Relaxed crystal structures

Co2Si (Pnma), no spin, relaxed in r2SCAN:
{"group": "Pnma", "cell": {"a": 4.805, "b": 3.663, "c": 6.993}, "sites": [["Co", "4c", 0.0405, 0.25, 0.2179], ["Co", "4c", 0.1721, 0.25, 0.5648], ["Si", "4c", 0.1986, 0.25, 0.8943]]}
